Relaxed surfaces of CsGe2AuCl6 (Pa-3)

Miller indices refer to the conventional cell with roughly a = 10.6 Å. A slab's termination, or an adsorbate's site, needn't be the most stable one. Unless it was free, the lattice is the bulk crystal's, which may come from another functional.

A (100) slab (4 Au, 24 Cl, 4 Cs and 8 Ge atoms), relaxed in r2SCAN with the first 12 atoms held:
40
Lattice="10.737 0 0 0 10.737 0 0 0 27.3776" pbc="T T F"
Ge 9.354 3.985 12.388
Ge 6.752 9.354 12.388
Cl 2.673 5.03 13.558
Cl 2.695 10.399 13.558
Cl 5.03 2.554 13.678
Cl 10.399 2.554 13.7
Cl 0.338 7.922 13.678
Cl 5.707 7.922 13.7
Cl 8.041 5.03 13.819
Cl 8.064 10.399 13.819
Ge 3.985 3.985 14.99
Ge 1.383 9.354 14.99
Cl 2.58 0.441 8.242
Cl 2.788 5.81 8.242
Cl 5.052 2.824 8.416
Cl 0.317 8.193 8.416
Ge 3.947 1.385 9.647
Ge 1.421 6.754 9.647
Cl 2.533 2.718 10.731
Cl 2.835 8.086 10.731
Au 5.316 0 11.049
Cs 5.251 5.297 11.033
Au 0.052 5.368 11.049
Cs 0.117 10.665 11.033
Cl 7.946 2.67 11.3
Cl 8.159 8.039 11.3
Cl 2.578 2.67 16.078
Cl 2.791 8.039 16.078
Au 10.685 0 16.328
Cs 10.62 5.297 16.344
Au 5.421 5.368 16.328
Cs 5.485 10.665 16.344
Cl 7.902 2.718 16.646
Cl 8.204 8.086 16.646
Ge 9.316 1.385 17.73
Ge 6.789 6.754 17.73
Cl 10.42 2.824 18.962
Cl 5.685 8.193 18.962
Cl 7.949 0.441 19.136
Cl 8.157 5.81 19.136

A (210) slab (12 Au, 72 Cl, 12 Cs and 24 Ge atoms), relaxed in r2SCAN with the first 86 atoms held:
120
Lattice="10.737 0 0 0 24.0086 0 0 0 35.3044" pbc="T T F"
Cl 2.554 6.31 12.709
Au 0 0 12.851
Cs 5.368 0 12.851
Cs 0 12.004 12.851
Au 5.368 12.004 12.851
Cl 7.922 5.695 12.992
Cl 8.183 17.699 12.992
Cl 10.399 3.533 13.939
Cl 5.03 3.553 13.929
Cl 5.707 15.537 13.939
Cl 0.338 15.557 13.929
Cl 2.695 9.871 14.295
Cl 2.673 21.876 14.295
Cl 8.064 9.638 14.412
Cl 8.041 21.642 14.412
Ge 9.354 5.347 14.633
Ge 6.752 17.351 14.633
Ge 6.752 11.386 14.707
Ge 9.354 23.39 14.707
Cl 2.554 1.498 15.09
Cl 2.815 13.502 15.09
Au 0 7.203 15.251
Cs 5.368 7.203 15.251
Cs 0 19.207 15.251
Au 5.368 19.207 15.251
Cl 7.922 0.903 15.413
Cl 8.183 12.907 15.413
Ge 3.985 3.02 15.796
Ge 1.383 15.024 15.796
Ge 1.383 9.059 15.87
Ge 3.985 21.063 15.87
Cl 2.673 4.767 16.091
Cl 2.695 16.771 16.091
Cl 8.041 4.534 16.208
Cl 8.064 16.538 16.208
Cl 0.338 10.872 16.563
Cl 5.707 10.852 16.573
Cl 5.03 22.876 16.563
Cl 10.399 22.856 16.573
Cl 2.815 8.711 17.511
Cl 2.554 20.715 17.511
Cs 0 2.401 17.652
Au 5.368 2.401 17.652
Au 0 14.405 17.652
Cs 5.368 14.405 17.652
Cl 8.183 8.095 17.793
Cl 7.922 20.1 17.793
Cl 5.707 5.934 18.741
Cl 0.338 5.954 18.731
Cl 10.399 17.938 18.741
Cl 5.03 17.958 18.731
Cl 2.695 0.268 19.097
Cl 2.673 12.272 19.097
Cl 8.064 0.035 19.213
Cl 8.041 12.039 19.213
Ge 6.752 7.747 19.434
Ge 9.354 19.752 19.434
Ge 6.752 1.782 19.508
Ge 9.354 13.786 19.508
Cl 2.815 3.899 19.892
Cl 2.554 15.903 19.892
Cs 0 9.603 20.053
Au 5.368 9.603 20.053
Au 0 21.608 20.053
Cs 5.368 21.608 20.053
Cl 8.183 3.304 20.214
Cl 7.922 15.308 20.214
Ge 1.383 5.42 20.598
Ge 3.985 17.425 20.598
Ge 3.985 11.459 20.672
Ge 1.383 23.464 20.672
Cl 2.695 7.168 20.893
Cl 2.673 19.172 20.893
Cl 8.064 6.935 21.009
Cl 8.041 18.939 21.009
Cl 5.707 1.249 21.375
Cl 0.338 1.269 21.365
Cl 5.03 13.273 21.365
Cl 10.399 13.253 21.375
Cl 2.554 11.111 22.313
Cl 2.815 23.116 22.313
Au 0 4.802 22.454
Cs 5.368 4.802 22.454
Cs 0 16.806 22.454
Au 5.368 16.806 22.454
Cl 7.922 10.496 22.595
Cl 8.266 3.266 8.364
Cl 0.556 1.075 9.097
Cl 4.767 12.863 9.061
Cl 5.97 0.862 9.262
Cl 2.668 7.102 9.44
Ge 6.824 2.751 9.94
Cs 0.148 4.479 10.496
Cl 2.866 22.925 10.451
Au 5.375 4.55 10.591
Cl 2.44 10.861 10.574
Ge 1.447 0.491 10.997
Ge 3.896 12.473 11
Ge 4.019 6.475 11.052
Cl 2.819 2.215 11.331
Cl 2.498 14.147 11.288
Cl 8.186 2.003 11.539
Cl 5.093 8.292 11.649
Cl 10.461 8.514 23.655
Cl 2.818 14.803 23.766
Cl 7.867 2.659 24.016
Cl 8.187 14.591 23.974
Ge 9.264 4.333 24.304
Ge 9.387 10.331 24.253
Ge 6.815 16.315 24.308
Cl 7.809 5.945 24.73
Au 0.007 12.256 24.713
Cs 5.517 12.327 24.809
Cl 8.234 17.889 24.853
Ge 1.456 14.055 25.365
Cl 8.037 9.704 25.865
Cl 0.601 15.944 26.042
Cl 10.136 3.943 26.244
Cl 5.925 15.731 26.207
Cl 2.898 13.54 26.94

A (110) slab (8 Au, 48 Cl, 8 Cs and 16 Ge atoms), relaxed in r2SCAN with the first 50 atoms held:
80
Lattice="10.737 0 0 0 15.1843 0 0 0 35.5606" pbc="T T F"
Cl 2.815 2.129 13.737
Cl 2.695 5.547 13.653
Cl 8.064 5.363 13.837
Cl 2.554 9.737 13.753
Ge 1.383 3.796 13.926
Ge 6.752 0 14.043
Cl 2.695 13.618 14.131
Cl 8.183 1.667 14.231
Cl 7.922 9.243 14.215
Cl 8.064 13.433 14.316
Cl 5.03 7.508 15.782
Cl 10.399 7.492 15.798
Au 0 3.796 15.882
Cs 5.368 3.796 15.882
Ge 9.354 9.432 15.882
Au 0 11.388 15.882
Cs 5.368 11.388 15.882
Ge 1.383 13.345 15.882
Cl 0.338 0.1 15.966
Cl 5.707 0.084 15.982
Cl 2.673 9.343 17.449
Cl 2.554 5.925 17.533
Cl 2.815 13.533 17.549
Cl 8.041 9.159 17.633
Ge 3.985 7.592 17.722
Ge 9.354 3.796 17.839
Cl 2.673 2.229 17.927
Cl 7.922 5.463 18.027
Cl 8.183 13.039 18.012
Cl 8.041 2.045 18.112
Cl 0.338 11.304 19.578
Cl 5.707 11.288 19.594
Cs 0 0 19.678
Au 5.368 0 19.678
Ge 3.985 1.956 19.678
Cs 0 7.592 19.678
Au 5.368 7.592 19.678
Ge 6.752 13.228 19.678
Cl 5.03 3.896 19.763
Cl 10.399 3.88 19.778
Cl 2.695 13.139 21.245
Cl 2.554 2.145 21.345
Cl 2.815 9.721 21.329
Cl 8.064 12.955 21.429
Ge 1.383 11.388 21.518
Ge 6.752 7.592 21.635
Cl 2.695 6.025 21.723
Cl 7.922 1.651 21.808
Cl 8.183 9.259 21.824
Cl 8.064 5.841 21.908
Cl 4.769 14.666 8.275
Cl 2.552 1.531 9.901
Ge 3.849 14.962 10.206
Cl 2.307 13.378 10.272
Cl 8.213 5.556 10.436
Cl 2.524 9.584 10.388
Cl 5.847 3.571 11.969
Cl 0.359 3.756 11.978
Ge 6.734 5.562 12.065
Au 5.305 7.485 12.129
Ge 3.948 9.458 12.053
Cl 5.01 11.376 12.076
Au 5.29 15.098 12.129
Cs 0.133 0.16 12.179
Cs 10.732 7.466 12.188
Cs 5.363 3.922 23.372
Au 10.674 3.904 23.432
Cs 5.501 11.228 23.381
Au 10.658 11.475 23.431
Cl 10.378 0.012 23.484
Ge 9.316 1.93 23.508
Ge 1.366 5.827 23.496
Cl 5.728 7.632 23.583
Cl 0.479 7.817 23.591
Cl 2.845 5.832 25.125
Cl 7.892 1.804 25.173
Cl 7.676 13.195 25.288
Ge 9.217 11.61 25.355
Cl 7.92 9.858 25.659
Cl 10.138 11.907 27.286

A (211) slab (12 Au, 72 Cl, 12 Cs and 24 Ge atoms), relaxed in r2SCAN with the first 84 atoms held:
120
Lattice="15.1843 0 0 0 18.5969 0 0 0 34.1353" pbc="T T F"
Cl 5.463 6.476 12.51
Ge 13.228 8.5 12.513
Ge 9.432 3.898 12.58
Cl 9.159 6.085 12.64
Cl 5.941 15.233 12.573
Cl 11.288 9.034 13.415
Cl 3.712 18.32 13.424
Cs 0 0 13.642
Cs 7.592 0 13.642
Au 0 9.298 13.642
Au 7.592 9.298 13.642
Cl 11.472 0.277 13.86
Cl 3.896 9.562 13.87
Cl 1.667 3.226 14.489
Cl 13.433 3.364 14.537
Cl 6.025 12.512 14.644
Cl 9.243 3.364 14.711
Ge 5.753 14.699 14.704
Cl 5.363 2.973 14.814
Ge 1.956 10.097 14.772
Cl 9.721 12.121 14.774
Cl 13.139 12.121 14.92
Cl 2.145 12.284 14.978
Cl 0.084 6.085 15.5
Cl 7.692 15.371 15.509
Ge 0 3.898 15.766
Cs 3.796 6.199 15.834
Cs 11.388 6.199 15.834
Ge 11.388 13.101 15.834
Au 3.796 15.497 15.834
Au 11.388 15.497 15.834
Ge 11.388 17.894 15.834
Ge 7.592 8.5 15.901
Cl 7.508 6.313 16.168
Cl 15.084 15.624 16.159
Cl 5.447 0.114 16.69
Cl 9.637 0.277 16.747
Cl 13.055 0.277 16.893
Ge 5.636 2.301 16.896
Cl 2.229 9.425 16.854
Cl 13.533 9.034 16.957
Ge 1.84 16.296 16.963
Cl 1.567 18.483 17.024
Cl 9.343 9.034 17.13
Cl 5.925 9.172 17.179
Cl 3.696 2.835 17.798
Cl 11.304 12.121 17.807
Au 0 3.099 18.025
Au 7.592 3.099 18.025
Cs 0 12.398 18.025
Cs 7.592 12.398 18.025
Cl 3.88 12.675 18.244
Cl 11.488 3.364 18.253
Cl 9.259 15.624 18.872
Cl 5.841 15.761 18.921
Cl 13.618 6.313 19.027
Ge 13.345 8.5 19.088
Cl 1.651 15.761 19.094
Ge 9.549 3.898 19.155
Cl 2.129 5.922 19.158
Cl 12.955 15.371 19.197
Cl 5.547 5.922 19.303
Cl 9.737 6.085 19.361
Cl 0.1 9.172 19.892
Cl 7.676 18.483 19.883
Ge 7.592 16.296 20.15
Cs 3.796 0 20.217
Cs 11.388 0 20.217
Ge 3.796 6.902 20.217
Au 3.796 9.298 20.217
Au 11.388 9.298 20.217
Ge 3.796 11.695 20.217
Ge 0 2.301 20.284
Cl 7.492 9.425 20.542
Cl 15.1 0.114 20.551
Cl 13.039 12.512 21.073
Cl 2.045 12.675 21.131
Cl 9.822 3.226 21.237
Ge 9.432 10.097 21.347
Cl 5.463 12.675 21.277
Ge 13.228 14.699 21.279
Cl 9.159 12.284 21.407
Cl 1.751 2.835 21.513
Cl 13.518 2.973 21.562
Cl 13.577 3.248 8.265
Cl 3.775 6.303 9.496
Cs 15.163 6.175 9.627
Cs 7.376 6.373 9.663
Cl 13.631 0.268 10.018
Cl 9.137 9.349 9.964
Cl 5.76 9.542 10.195
Ge 13.384 2.414 10.312
Cl 13.045 9.014 10.359
Cl 2.161 18.204 10.424
Cl 5.579 18.455 10.556
Cl 7.621 12.258 10.947
Cl 0.188 2.973 11.123
Ge 7.61 10.111 11.371
Ge 3.754 0.692 11.455
Au 11.448 3.154 11.516
Au 3.668 3.078 11.603
Ge 3.727 5.47 11.587
Cl 7.522 3.229 11.666
Cs 4.112 12.335 11.79
Cl 13.016 6.283 12.335
Cl 2.055 6.643 12.405
Cl 3.722 5.988 22.176
Cl 11.331 15.363 22.154
Au 0.049 15.535 22.305
Au 7.723 15.507 22.419
Cl 3.948 15.789 22.486
Cl 9.269 9.553 23.437
Ge 2.005 16.358 23.432
Cl 2.317 18.501 23.638
Cs 4.351 12.904 24.616
Ge 7.902 14.874 24.729
Cl 7.793 12.708 25.11
Cl 2.289 15.603 25.476
Cl 9.625 15.512 25.854
Cl 6.199 15.575 25.941
